Relaxed surfaces of Ba3Fe3N5 (P-1)

Miller indices refer to the conventional cell with roughly a = 5.9 Å, b = 7.9 Å, c = 8.7 Å, alpha = 104.3°, beta = 103.8°, gamma = 104.3°. A slab's termination, or an adsorbate's site, needn't be the most stable one. Unless it was free, the lattice is the bulk crystal's, which may come from another functional.

A (100) slab with Ba3Fe3N3 beyond the crystal's formula (48 Ba, 48 Fe and 78 N atoms, net moment 0.9 μB), relaxed in r2SCAN:
174
Lattice="15.8913 0 0 3.3039 17.3091 0 0 0 24.7586" pbc="T T F"
Ba 3.402 12.686 7.768
Ba 3.128 7.454 7.887
Ba 6.212 9.825 7.853
Ba 8.868 16.27 7.911
Ba 11.176 7.52 7.962
Ba 16.743 16.172 7.993
Ba 0.73 0.911 8.095
Ba 8.567 1.198 8.088
Ba 14.484 4.141 8.152
Ba 6.421 4.171 8.162
N 13.991 6.86 8.245
N 6.126 6.955 8.188
Fe 7.858 7.133 8.212
Ba 14.264 9.89 8.226
N 3.335 10.063 8.178
N 11.726 15.577 8.197
Fe 13.485 15.802 8.2
N 10.953 0.041 8.342
N 5.578 1.467 8.294
Fe 15.746 7.092 8.267
N 8.603 8.647 8.315
Ba 12.175 12.895 8.259
N 3.68 15.363 8.347
N 13.494 1.474 8.362
N 8.867 5.756 8.426
N 11.069 10.153 8.377
Fe 5.495 15.412 8.435
N 16.824 5.733 8.45
N 14.512 14.436 8.515
N 16.543 8.623 8.573
N 6.371 17 8.624
N 16.391 11.74 8.819
N 2.477 2.832 8.945
N 10.49 2.892 8.984
Fe 17.497 10.17 9.024
N 8.015 11.507 8.97
Fe 3.807 1.424 9.078
Fe 11.778 1.543 9.052
Fe 9.355 10.249 9.054
Fe 1.693 4.37 9.328
Fe 9.646 4.415 9.349
Fe 15.379 13.103 9.315
Fe 6.721 12.655 9.479
N 4.962 11.938 9.887
Fe 3.897 10.144 10.007
Fe 13.745 7.065 10.128
Fe 5.927 7.165 10.081
Fe 11.456 15.729 10.07
Fe 6.053 1.399 10.169
Fe 14.007 1.406 10.192
Fe 11.613 9.999 10.195
Fe 3.478 15.714 10.188
N 6.982 2.982 10.381
N 12.483 8.34 10.445
N 5.053 8.728 10.427
N 12.738 11.441 10.434
N 14.853 2.996 10.492
N 10.503 17.222 10.472
N 18.437 17.249 10.489
N 12.194 1.477 10.843
N 2.165 10.175 10.843
N 4.295 1.47 10.935
N 9.791 10.213 10.87
Ba 9.733 12.98 10.858
Ba 4.292 4.208 10.981
Ba 12.263 4.263 10.986
Ba 17.913 12.918 11.012
N 7.111 13.606 11.005
N 1.541 4.693 11.107
N 9.497 4.724 11.122
Ba 16.984 7.446 11.113
Ba 9.099 7.463 11.138
N 15.172 13.283 11.118
Ba 14.578 16.027 11.17
Fe 5.271 13.165 11.338
N 12.114 14.432 11.297
Ba 6.635 16.282 11.309
Fe 7.608 4.386 11.36
Fe 15.545 4.402 11.417
N 6.488 5.904 11.39
Fe 13.26 12.925 11.383
N 14.454 5.929 11.484
Ba 9.221 1.813 11.583
Ba 1.223 1.853 11.603
Ba 6.936 10.415 11.606
N 4.123 14.642 11.642
Ba 14.965 10.449 11.672
N 5.278 12.216 13.137
Ba 10.414 16.386 13.13
Ba 4.865 7.674 13.179
Ba 12.77 7.709 13.201
Ba 18.323 16.416 13.174
N 7.525 3.61 13.296
Fe 12.055 13.839 13.286
N 15.506 3.626 13.377
Fe 6.436 5.133 13.362
Fe 14.377 5.136 13.434
N 13.183 12.317 13.351
Fe 4.12 13.689 13.444
Ba 2.788 10.567 13.462
Ba 12.927 2.03 13.608
Ba 10.688 10.802 13.587
N 10.137 13.542 13.59
Ba 4.995 2.076 13.662
N 4.549 4.84 13.671
N 12.491 4.784 13.676
Ba 1.798 5.321 13.798
Ba 9.725 5.264 13.809
N 1.797 8.064 13.839
N 18.166 13.227 13.751
Ba 7.387 13.935 13.764
N 15.469 16.668 13.809
N 9.783 8.057 13.899
Ba 15.525 13.882 13.892
N 7.218 16.67 13.932
N 12.67 15.29 14.207
N 1.029 0.801 14.349
N 9.316 1.052 14.31
N 7.126 6.54 14.286
N 6.845 9.597 14.283
N 14.781 9.597 14.291
N 15.012 6.536 14.414
Fe 13.679 16.801 14.539
Fe 8.2 2.451 14.642
Fe 7.975 8.13 14.57
Fe 15.932 8.126 14.609
Fe 5.923 11.139 14.592
Fe 16.065 2.374 14.695
Fe 13.817 11.091 14.661
Fe 5.487 16.692 14.769
N 4.396 14.915 14.898
Fe 18.534 14.145 15.305
Fe 12.349 5.125 15.445
Fe 4.394 5.171 15.448
Fe 9.945 13.752 15.394
Fe 10.214 8.001 15.695
Fe 2.288 8.12 15.691
Fe 15.915 16.591 15.694
Fe 7.8 16.67 15.741
N 3.61 6.712 15.825
N 11.501 6.663 15.774
N 17.228 15.254 15.832
N 8.977 15.145 15.886
N 3.032 9.844 16.14
N 5.42 0.924 16.21
N 10.775 12.402 16.199
N 13.397 0.951 16.276
N 5.151 3.819 16.341
Fe 3.883 11.45 16.343
N 13.172 3.852 16.44
N 8.504 8.069 16.393
N 11.039 9.504 16.4
N 5.709 11.478 16.429
N 14.133 16.652 16.395
Fe 6.215 2.45 16.519
N 7.974 2.672 16.526
N 16.415 8.089 16.476
Fe 11.814 11.051 16.521
N 13.568 11.279 16.534
Ba 13.12 13.998 16.488
Fe 14.145 2.443 16.557
N 15.875 2.592 16.595
Ba 7.496 5.393 16.627
Ba 15.601 5.378 16.647
N 6.068 16.765 16.589
Ba 11.059 16.999 16.559
Ba 13.415 8.34 16.692
Ba 5.358 8.643 16.683
Ba 10.814 1.972 16.779
Ba 16.42 10.612 16.824
Ba 8.555 10.68 16.771
Ba 2.945 2.064 16.892
Ba 19.023 17.003 16.891
Ba 5.898 14.149 17.009

A (100) slab with Ba6 beyond the crystal's formula (54 Ba, 48 Fe and 80 N atoms), relaxed in r2SCAN:
182
Lattice="15.8913 0 0 3.3039 17.3091 0 0 0 28.911" pbc="T T F"
Ba 4.369 0.965 7.905
Ba 2.123 4.332 8.286
Ba 17.281 11.165 8.609
N 3.024 0.204 9.937
N 16.479 5.328 9.917
Ba 16.75 16.108 9.902
Ba 8.559 1.151 9.981
Ba 11.081 7.494 9.959
N 5.632 1.536 10.051
Ba 14.091 4.123 10.097
Ba 6.525 4.266 10.127
Ba 6.249 9.892 10.122
Fe 5.633 15.918 10.113
Ba 0.505 1.218 10.231
Ba 3.259 7.592 10.243
Ba 12.134 12.769 10.151
Fe 15.736 6.902 10.299
N 6.098 6.956 10.289
Fe 7.849 7.173 10.304
Ba 14.089 9.596 10.29
Ba 4.332 13.069 10.334
N 14.507 14.361 10.253
N 11.778 15.51 10.272
Fe 13.498 15.732 10.267
Ba 9.022 15.979 10.262
N 13.952 6.832 10.423
N 11.157 10.088 10.449
N 3.02 10.251 10.353
N 3.89 15.742 10.404
N 14.235 17.248 10.417
N 13.413 1.355 10.456
N 8.911 5.799 10.506
N 8.613 8.726 10.466
N 2.659 3.236 10.615
N 6.624 14.541 10.571
Fe 3.811 1.726 10.861
N 16.509 8.389 10.852
N 16.057 11.435 10.879
N 10.47 2.879 10.977
N 8.178 11.613 11.02
Fe 11.723 1.505 11.147
Fe 9.451 10.232 11.127
Fe 1.533 4.518 11.349
Fe 15.255 13.044 11.32
Fe 9.664 4.423 11.363
Fe 17.258 10.065 11.372
Fe 7.372 13.149 11.426
Fe 6.003 1.414 12.04
Fe 5.889 7.137 12.175
Fe 3.483 15.803 12.234
Fe 11.592 15.786 12.167
Fe 13.945 1.387 12.291
Fe 13.705 7.069 12.287
Fe 3.682 10.092 12.26
Fe 11.656 10.063 12.306
N 6.869 2.993 12.439
N 14.86 2.986 12.439
N 10.443 17.209 12.389
N 4.806 8.572 12.474
N 4.657 11.621 12.516
N 12.583 11.652 12.468
N 4.193 1.481 12.708
N 12.747 8.571 12.662
N 18.337 17.221 12.663
N 12.121 1.515 12.941
Ba 4.243 4.305 12.941
N 9.842 10.196 12.947
Ba 17.853 12.872 13.029
Ba 12.238 4.259 13.1
N 9.466 4.692 13.12
Ba 9.97 12.942 13.053
N 1.518 4.723 13.211
Ba 9.059 7.452 13.173
N 1.944 10.11 13.162
N 15.119 13.343 13.167
N 7.181 13.383 13.19
Ba 14.724 16.099 13.227
Ba 6.637 16.159 13.161
Fe 7.565 4.382 13.408
Fe 15.537 4.379 13.438
Fe 13.251 13.059 13.429
Ba 9.168 1.806 13.529
N 6.51 5.946 13.509
Ba 16.844 7.476 13.483
Fe 5.299 13.017 13.49
N 4.171 14.532 13.465
N 12.171 14.595 13.52
N 14.411 5.889 13.591
Ba 6.924 10.464 13.585
Ba 1.24 1.846 13.723
Ba 14.799 10.495 13.727
Ba 4.854 7.685 15.186
Ba 10.491 16.345 15.181
N 7.575 3.643 15.318
Ba 18.366 16.376 15.324
Ba 5.142 2.055 15.426
N 15.476 3.586 15.399
Ba 12.819 7.725 15.379
N 13.119 12.246 15.388
N 5.228 12.309 15.443
Fe 4.1 13.823 15.419
Fe 14.421 5.149 15.501
Fe 6.449 5.152 15.471
Fe 12.039 13.782 15.479
Ba 12.927 2.079 15.736
N 4.577 4.808 15.698
Ba 2.761 10.681 15.748
Ba 10.565 10.741 15.682
N 10.171 13.498 15.742
N 18.108 13.457 15.719
N 7.455 16.731 15.746
N 12.52 4.839 15.789
Ba 9.748 5.272 15.808
Ba 15.32 13.898 15.856
Ba 7.436 13.968 15.88
Ba 1.852 5.227 15.967
N 9.865 8.016 15.968
N 15.448 16.644 15.962
N 9.238 0.96 16.247
N 1.902 8.05 16.201
N 6.954 9.619 16.246
N 1.289 0.959 16.435
N 4.741 15.219 16.393
N 12.707 15.188 16.441
N 7.126 6.546 16.47
N 15.117 6.539 16.47
N 14.847 9.632 16.519
Fe 8.282 2.463 16.621
Fe 8.041 8.144 16.617
Fe 5.716 16.748 16.648
Fe 13.634 16.777 16.603
Fe 16.097 2.395 16.733
Fe 5.916 11.038 16.675
Fe 13.697 11.054 16.741
Fe 15.983 8.117 16.868
Fe 12.323 5.108 17.545
Fe 17.918 13.691 17.483
Fe 8.032 16.775 17.537
Fe 4.562 5.014 17.559
Fe 10.035 13.796 17.589
Fe 10.264 8.026 17.761
Fe 15.839 16.608 17.782
N 11.517 6.652 17.931
N 17.112 15.227 17.889
Fe 2.284 7.805 18.047
N 9.233 15.405 18.029
N 5.477 1.141 18.057
N 3.436 6.295 18.294
N 2.775 12.3 18.338
N 13.373 0.805 18.443
N 13.076 3.732 18.403
N 8.034 2.699 18.486
N 8.573 8.176 18.452
N 11.055 9.592 18.492
N 5.509 11.099 18.505
N 14.132 16.753 18.459
Fe 14.137 2.358 18.605
Fe 6.25 2.628 18.61
N 15.888 2.575 18.62
Ba 16.268 10.861 18.647
Fe 11.792 11.108 18.641
N 13.512 11.33 18.637
Ba 5.067 13.772 18.575
N 6.379 16.589 18.556
Ba 11.201 17.244 18.618
Ba 2.836 1.939 18.665
Ba 5.589 8.314 18.677
N 10.783 12.479 18.655
Ba 15.461 5.265 18.782
Ba 7.895 5.408 18.811
Fe 3.766 10.922 18.796
Ba 13.156 14.071 18.757
Ba 19.04 16.948 18.786
Ba 10.905 2.038 18.949
N 16.354 7.996 18.858
Ba 13.427 8.38 18.928
N 5.507 4.202 18.991
N 3.071 9.328 18.971
Ba 8.54 10.732 19.008
Ba 8.01 15.676 20.3
Ba 3.972 5.197 20.623
Ba 1.726 8.567 21.004

A (100) slab with Ba4 beyond the crystal's formula (28 Ba, 24 Fe and 40 N atoms), relaxed in r2SCAN:
92
Lattice="7.9457 0 0 3.3039 17.3091 0 0 0 28.911" pbc="T T F"
Ba 3.734 2.234 8.395
Ba 9.359 10.888 8.395
N 2.956 0.184 9.946
N 8.581 8.839 9.946
Ba 3.229 7.549 10.043
Ba 8.854 16.204 10.043
Ba 0.385 1.253 10.192
Fe 7.877 7.326 10.233
Ba 6.01 9.907 10.192
Fe 5.556 15.981 10.232
N 5.4 1.671 10.311
Ba 6.613 4.384 10.302
N 6.158 7.078 10.283
N 3.079 10.326 10.311
Ba 4.293 13.039 10.302
N 3.838 15.732 10.283
N 8.933 6.005 10.488
N 6.612 14.659 10.488
N 2.536 3.002 10.708
N 8.161 11.656 10.708
Fe 3.68 1.593 11.2
Fe 9.305 10.248 11.2
Fe 1.699 4.523 11.341
Fe 7.324 13.177 11.341
Fe 5.916 1.413 12.227
Fe 5.885 7.181 12.169
Fe 3.595 10.068 12.227
Fe 3.565 15.835 12.169
N 6.932 2.92 12.546
N 4.646 8.494 12.457
N 4.611 11.575 12.545
N 10.27 17.148 12.457
N 4.111 1.472 13.005
Ba 4.294 4.304 13.01
N 9.735 10.127 13.005
Ba 9.919 12.959 13.01
N 1.547 4.625 13.214
N 7.172 13.28 13.214
Ba 9.033 7.411 13.291
Ba 6.712 16.066 13.291
N 6.532 5.9 13.432
N 4.211 14.554 13.431
Fe 7.62 4.342 13.481
Fe 5.299 12.997 13.481
Ba 1.288 1.806 13.699
Ba 6.912 10.46 13.699
Ba 4.8 7.726 15.212
Ba 10.425 16.381 15.212
Fe 6.414 5.189 15.43
Fe 4.093 13.844 15.43
N 7.501 3.632 15.48
N 5.18 12.286 15.479
Ba 5.001 2.12 15.62
Ba 2.68 10.775 15.62
N 4.54 4.906 15.697
N 10.165 13.561 15.697
Ba 1.793 5.227 15.901
N 1.977 8.06 15.906
Ba 7.418 13.882 15.901
N 7.602 16.714 15.906
N 7.101 6.612 16.366
N 4.78 15.266 16.365
N 1.442 1.038 16.455
N 7.067 9.692 16.454
Fe 8.148 2.351 16.742
Fe 8.117 8.118 16.684
Fe 5.827 11.005 16.742
Fe 5.796 16.773 16.684
Fe 4.388 5.009 17.57
Fe 10.013 13.664 17.57
Fe 2.408 7.939 17.711
Fe 8.032 16.593 17.711
N 3.552 6.53 18.203
N 9.176 15.185 18.203
N 5.1 3.527 18.423
N 2.78 12.181 18.423
N 7.875 2.454 18.628
Ba 7.42 5.147 18.609
N 8.633 7.86 18.6
N 5.554 11.108 18.628
Ba 5.099 13.802 18.609
N 6.312 16.515 18.6
Fe 6.156 2.206 18.679
Ba 5.703 8.279 18.719
Fe 3.835 10.86 18.679
Ba 3.382 16.933 18.719
Ba 2.858 1.983 18.868
Ba 8.483 10.637 18.868
N 5.452 0.693 18.965
N 3.131 9.347 18.965
Ba 2.354 7.298 20.516
Ba 7.978 15.953 20.516

A (100) slab with Ba2Fe2N2 beyond the crystal's formula (50 Ba, 50 Fe and 82 N atoms), relaxed in r2SCAN:
182
Lattice="7.9457 0 0 -1.3379 34.6183 0 0 0 28.911" pbc="T T F"
N 1.556 33.361 8.198
Ba 3.634 1.148 8.389
Fe 2.021 31.693 8.398
Ba 3.162 7.508 9.978
Ba 0.823 16.136 10.017
Ba 6.461 24.765 9.993
Fe 0.826 33.143 9.983
Ba 6.209 9.853 10.129
Ba 1.603 27.173 10.139
Fe -0.132 7.169 10.243
Ba 3.875 18.473 10.172
Ba 1.806 21.528 10.24
Ba -0.666 30.199 10.153
N 1.815 31.418 10.203
Ba 6.475 4.26 10.259
N 6.049 6.952 10.281
Ba 4.111 12.886 10.251
N 3.71 15.57 10.32
Fe 5.476 15.782 10.288
N 1.401 24.212 10.305
Fe 3.166 24.425 10.307
Ba 0.401 1.114 10.378
N 5.373 1.411 10.375
N 0.653 8.719 10.376
N 3.211 10.124 10.394
N 0.862 18.754 10.421
N 6.517 27.342 10.446
N -1.01 32.873 10.411
Ba 4.213 33.283 10.355
N 0.899 5.798 10.527
N 6.499 14.389 10.505
N 6.262 17.329 10.468
N 4.182 23.027 10.507
N 3.969 25.955 10.518
N 2.54 2.957 10.919
N 1.489 34.61 10.863
N 0.2 11.567 11.026
N 5.809 20.198 11.032
Fe 1.492 10.213 11.081
Fe 7.101 18.85 11.117
N 3.58 28.776 11.121
Fe 4.828 27.441 11.182
Fe 3.715 1.526 11.344
Fe 2.69 30.29 11.344
Fe 1.684 4.441 11.364
Fe 7.303 13.08 11.405
Fe 4.978 21.716 11.415
Fe 5.827 7.115 12.167
Fe 3.708 10.056 12.239
Fe 3.475 15.75 12.204
Fe 1.194 24.408 12.19
Fe -1.177 33.03 12.231
Fe 5.952 1.384 12.321
Fe 1.374 18.7 12.264
Fe -0.871 27.351 12.266
N 0.018 28.949 12.414
N 6.922 2.944 12.493
N 4.819 8.58 12.545
N 4.576 11.643 12.529
N 2.284 20.272 12.508
N 2.463 17.212 12.567
N 0.274 25.913 12.599
N 5.745 34.493 12.625
N 1.892 10.155 12.882
N -0.434 18.821 12.924
N 5.286 27.422 12.987
N 4.205 1.531 13.14
Ba 4.279 4.273 13.065
N 1.526 4.666 13.148
Ba 1.947 12.907 13.094
Ba -0.359 21.566 13.053
Ba 5.29 30.166 13.089
N 2.54 30.74 13.095
Ba 1.054 7.432 13.151
N 7.13 13.384 13.166
Ba 6.647 16.125 13.185
N 4.834 22.022 13.18
Ba 4.336 24.746 13.225
Ba 1.919 33.461 13.304
Fe 0.661 30.335 13.405
Fe 7.579 4.352 13.458
N 6.493 5.902 13.49
Fe 5.243 13.044 13.485
Fe 2.949 21.674 13.463
N 1.848 23.201 13.506
N -0.47 31.846 13.513
Ba 6.9 10.478 13.612
N 4.133 14.572 13.55
Ba 2.263 27.776 13.648
Ba 1.254 1.825 13.714
Ba 4.552 19.115 13.653
Ba 4.837 7.706 15.209
Ba 2.491 16.372 15.271
Ba 0.202 25.033 15.265
Ba 5.801 33.669 15.308
N 7.544 3.628 15.433
N 5.225 12.303 15.408
N 2.906 20.946 15.412
N 0.621 29.575 15.369
Fe -0.489 31.103 15.436
Fe 6.457 5.178 15.465
Fe 4.093 13.813 15.513
Fe 1.805 22.473 15.455
Ba 2.835 10.689 15.616
Ba 0.417 19.402 15.693
N -0.08 22.126 15.738
Ba 6.052 28.022 15.734
Ba 5.039 2.098 15.769
N 4.565 4.864 15.777
N 1.887 7.995 15.78
N 2.213 13.409 15.824
Ba -0.536 13.981 15.831
N 5.569 30.764 15.753
Ba 2.807 31.241 15.826
Ba 1.813 5.255 15.857
N -0.532 16.725 15.931
Ba 5.113 22.581 15.865
N 5.188 25.326 15.994
N 2.86 33.992 16.039
N 6.957 9.655 16.295
N 4.481 18.235 16.319
N 1.27 0.948 16.377
N 7.115 6.587 16.43
N 2.47 23.875 16.41
N 2.291 26.935 16.352
N 0.177 32.503 16.392
N 4.735 15.2 16.505
Fe 0.141 8.145 16.6
Fe 5.932 11.117 16.689
Fe 5.625 16.798 16.652
Fe 3.56 19.739 16.728
Fe 3.38 25.447 16.654
Fe 1.279 28.397 16.715
Fe 1.045 34.091 16.682
Fe 0.263 2.413 16.756
Fe -0.224 22.431 17.503
Fe 5.396 31.067 17.515
Fe 4.406 5.089 17.561
Fe 2.378 8.004 17.576
Fe 2.065 13.856 17.575
Fe -0.074 16.705 17.736
N 1.173 15.369 17.798
Fe 5.598 25.296 17.802
Fe 3.261 33.935 17.839
N 6.89 23.948 17.886
N 4.553 32.58 17.894
N 3.551 6.572 18.009
N 3.269 9.538 18.052
N 5.192 3.731 18.396
N 0.785 18.192 18.4
N 0.572 21.12 18.41
N 6.2 29.758 18.415
N 5.438 0.811 18.544
N 0.72 8.122 18.546
Ba 5.694 8.416 18.542
N 5.766 11.273 18.51
N 6.183 16.805 18.471
N 3.892 25.392 18.498
N 6.438 26.817 18.451
N 1.542 34.022 18.527
N 0.043 2.577 18.643
Ba 0.543 10.865 18.567
Fe 1.588 19.721 18.611
N 3.352 19.934 18.613
Fe -0.723 28.365 18.632
N 1.043 28.577 18.6
Fe 6.223 2.36 18.679
Ba 7.563 5.268 18.662
N 2.94 12.727 18.715
Ba 2.947 22.618 18.677
Ba 0.879 25.674 18.747
Ba 0.642 31.261 18.67
Ba 5.42 13.948 18.764
Ba 3.15 16.973 18.781
Ba 6.489 34.293 18.792
Ba 2.93 2.019 18.944
Fe 3.93 11.003 18.937
Ba 6.239 19.382 18.926
Ba 3.931 28.01 18.902
Ba 2.465 8.373 20.526
Fe 2.734 12.454 20.521
N 3.197 10.784 20.719

A (100) slab (24 Ba, 24 Fe and 40 N atoms), relaxed in RPBE:
88
Lattice="8.0147 0 0 3.5825 17.2709 0 0 0 24.9772" pbc="T T F"
Ba 0.518 1.04 8.048
Ba 3.094 7.381 7.979
Ba 6.317 9.676 8.048
Ba 8.893 16.017 7.979
Ba 6.385 4.112 8.241
Ba 4.169 12.748 8.241
N 6.038 6.823 8.306
Fe 7.835 6.973 8.333
N 3.822 15.458 8.306
Fe 5.619 15.608 8.333
N 5.396 1.379 8.418
N 8.81 5.527 8.405
N 3.18 10.014 8.418
N 6.594 14.162 8.405
N 8.648 8.521 8.489
N 6.432 17.156 8.489
Fe 3.66 1.419 9.14
N 2.37 2.769 9.058
Fe 9.458 10.054 9.14
N 8.168 11.405 9.058
Fe 1.467 4.248 9.458
Fe 7.266 12.883 9.458
Fe 5.892 1.311 10.241
Fe 5.793 7.027 10.16
Fe 3.676 9.946 10.241
Fe 3.577 15.662 10.16
N 4.774 8.464 10.517
N 10.572 17.1 10.517
N 6.743 2.856 10.619
N 4.526 11.492 10.619
N 4.117 1.359 10.95
N 9.915 9.994 10.95
Ba 4.138 4.187 11.039
Ba 9.937 12.822 11.039
N 1.309 4.575 11.231
Ba 8.932 7.333 11.243
N 7.107 13.21 11.231
Ba 6.716 15.969 11.243
Fe 7.448 4.283 11.489
N 6.384 5.817 11.48
Fe 5.232 12.919 11.489
N 4.168 14.452 11.48
Ba 1.02 1.712 11.687
Ba 6.819 10.348 11.687
Ba 4.746 7.623 13.29
Ba 10.545 16.258 13.29
N 7.397 3.518 13.497
Fe 6.333 5.052 13.488
N 5.181 12.154 13.497
Fe 4.117 13.687 13.488
Ba 4.849 2.002 13.734
N 4.458 4.76 13.746
Ba 2.633 10.637 13.734
N 10.257 13.396 13.746
Ba 1.628 5.148 13.938
Ba 7.427 13.784 13.938
N 9.664 7.977 14.027
N 7.448 16.612 14.027
N 7.039 6.479 14.359
N 4.823 15.115 14.359
N 0.993 0.871 14.46
N 6.791 9.506 14.46
Fe 7.889 8.025 14.737
Fe 5.673 16.66 14.737
Fe 7.988 2.308 14.817
Fe 5.772 10.944 14.817
Fe 4.299 5.087 15.519
Fe 10.098 13.723 15.519
Fe 2.107 7.916 15.838
Fe 7.905 16.552 15.838
N 3.397 6.566 15.92
N 9.196 15.201 15.92
N 5.133 0.814 16.488
N 2.917 9.45 16.488
Fe 5.946 2.363 16.644
N 4.971 3.809 16.572
N 8.385 7.956 16.559
Fe 3.73 10.998 16.644
N 2.755 12.444 16.572
N 6.169 16.592 16.559
N 7.743 2.512 16.671
Ba 7.396 5.223 16.736
N 5.527 11.148 16.671
Ba 5.18 13.858 16.736
Ba 5.248 8.295 16.929
Ba 11.047 16.93 16.929
Ba 2.672 1.954 16.998
Ba 8.471 10.589 16.998

A (100) slab with H added as an adsorbate (24 Ba, 24 Fe, 1 H and 40 N atoms, net moment 0.7 μB), relaxed in RPBE with the first 44 atoms held:
89
Lattice="8.0147 0 0 3.5825 17.2709 0 0 0 24.9772" pbc="T T F"
Ba 3.094 7.381 6.729
Ba 8.893 16.017 6.729
Ba 0.518 1.04 6.798
Ba 6.317 9.676 6.798
Ba 6.385 4.112 6.991
Ba 4.169 12.748 6.991
N 6.038 6.823 7.056
Fe 7.835 6.973 7.083
N 3.822 15.458 7.056
Fe 5.619 15.608 7.083
N 5.396 1.379 7.168
N 8.81 5.527 7.155
N 8.648 8.521 7.239
N 3.18 10.014 7.168
N 6.594 14.162 7.155
N 6.432 17.156 7.239
N 2.37 2.769 7.808
N 8.168 11.405 7.808
Fe 3.66 1.419 7.89
Fe 9.458 10.054 7.89
Fe 1.467 4.248 8.208
Fe 7.266 12.883 8.208
Fe 5.793 7.027 8.91
Fe 3.577 15.662 8.91
Fe 5.892 1.311 8.991
Fe 3.676 9.946 8.991
N 4.774 8.464 9.267
N 10.572 17.1 9.267
N 6.743 2.856 9.369
N 4.526 11.492 9.369
N 4.117 1.359 9.7
N 9.915 9.994 9.7
Ba 4.138 4.187 9.789
Ba 9.937 12.822 9.789
N 1.309 4.575 9.981
Ba 8.932 7.333 9.993
N 7.107 13.21 9.981
Ba 6.716 15.969 9.993
Fe 7.448 4.283 10.239
N 6.384 5.817 10.23
Fe 5.232 12.919 10.239
N 4.168 14.452 10.23
Ba 1.02 1.712 10.437
Ba 6.819 10.348 10.437
Ba 4.751 7.576 12.034
Ba 10.565 16.236 12.042
N 7.425 3.505 12.237
N 5.197 12.146 12.233
Fe 6.338 5.016 12.288
Fe 4.124 13.671 12.251
Ba 4.887 1.968 12.441
Ba 2.637 10.596 12.436
N 4.466 4.737 12.549
N 10.265 13.384 12.525
Ba 1.662 5.157 12.681
N 9.634 7.99 12.744
Ba 7.433 13.783 12.701
N 7.446 16.619 12.747
N 4.846 15.095 13.101
N 1.007 0.844 13.198
N 7.034 6.454 13.166
N 6.731 9.495 13.207
Fe 7.867 8.033 13.49
Fe 5.682 16.64 13.48
Fe 8.042 2.307 13.556
Fe 5.759 10.958 13.565
Fe 10.109 13.713 14.289
Fe 4.31 5.118 14.384
Fe 2.102 7.957 14.567
Fe 7.921 16.57 14.556
N 3.329 6.606 14.677
N 9.186 15.182 14.662
N 5.083 0.907 15.139
N 2.905 9.507 15.165
N 8.381 8.003 15.308
N 6.175 16.559 15.302
N 7.728 2.511 15.359
Fe 3.724 11.061 15.362
N 5.522 11.205 15.4
N 2.745 12.512 15.431
Fe 5.901 2.485 15.469
Ba 7.559 5.278 15.531
Ba 5.182 13.925 15.526
Ba 5.236 8.321 15.646
Ba 2.617 1.858 15.744
Ba 8.476 10.621 15.747
Ba 10.965 17.009 15.668
N 5.005 4.121 15.881
H 4.623 4.335 16.813

A (100) slab with O added as an adsorbate (24 Ba, 24 Fe, 40 N and 1 O atoms, net moment 1 μB), relaxed in RPBE with the first 44 atoms held:
89
Lattice="8.0147 0 0 3.5825 17.2709 0 0 0 24.9772" pbc="T T F"
Ba 3.094 7.381 6.729
Ba 8.893 16.017 6.729
Ba 0.518 1.04 6.798
Ba 6.317 9.676 6.798
Ba 6.385 4.112 6.991
Ba 4.169 12.748 6.991
N 6.038 6.823 7.056
Fe 7.835 6.973 7.083
N 3.822 15.458 7.056
Fe 5.619 15.608 7.083
N 5.396 1.379 7.168
N 8.81 5.527 7.155
N 8.648 8.521 7.239
N 3.18 10.014 7.168
N 6.594 14.162 7.155
N 6.432 17.156 7.239
N 2.37 2.769 7.808
N 8.168 11.405 7.808
Fe 3.66 1.419 7.89
Fe 9.458 10.054 7.89
Fe 1.467 4.248 8.208
Fe 7.266 12.883 8.208
Fe 5.793 7.027 8.91
Fe 3.577 15.662 8.91
Fe 5.892 1.311 8.991
Fe 3.676 9.946 8.991
N 4.774 8.464 9.267
N 10.572 17.1 9.267
N 6.743 2.856 9.369
N 4.526 11.492 9.369
N 4.117 1.359 9.7
N 9.915 9.994 9.7
Ba 4.138 4.187 9.789
Ba 9.937 12.822 9.789
N 1.309 4.575 9.981
Ba 8.932 7.333 9.993
N 7.107 13.21 9.981
Ba 6.716 15.969 9.993
Fe 7.448 4.283 10.239
N 6.384 5.817 10.23
Fe 5.232 12.919 10.239
N 4.168 14.452 10.23
Ba 1.02 1.712 10.437
Ba 6.819 10.348 10.437
Ba 10.532 16.271 12.038
N 7.37 3.536 12.215
Fe 6.325 5.111 12.195
N 5.173 12.158 12.213
Fe 4.122 13.706 12.224
Ba 4.764 7.778 12.296
Ba 4.834 2.003 12.448
N 4.484 4.775 12.527
N 10.242 13.485 12.487
N 1.763 7.999 12.641
Ba 2.39 10.716 12.682
Ba 7.434 13.797 12.738
Ba 1.551 5.12 12.781
N 7.447 16.637 12.769
N 7.101 6.546 12.963
N 4.835 15.14 13.082
N 0.957 0.927 13.224
N 6.97 9.6 13.214
Fe 7.99 8.043 13.342
Fe 5.816 10.967 13.5
Fe 5.661 16.699 13.484
Fe 7.929 2.348 13.556
Fe 4.254 5.044 14.276
Fe 10.133 13.772 14.281
Fe 2.238 7.883 14.432
Fe 7.9 16.609 14.572
N 3.386 6.528 14.692
N 9.21 15.247 14.682
N 8.64 7.686 15.081
N 3.01 9.342 15.116
N 5.126 0.905 15.198
N 2.83 12.399 15.157
N 5.463 11.263 15.272
N 6.165 16.629 15.303
Fe 5.918 2.475 15.351
N 7.697 2.667 15.354
N 4.806 3.819 15.437
Fe 3.72 10.91 15.418
Ba 5.135 13.867 15.486
Ba 2.65 1.988 15.743
Ba 11.018 17.004 15.66
Ba 7.055 5.701 15.768
Ba 7.436 9.693 16.165
Ba 3.893 7.738 17.126
O 6.177 7.707 17.057
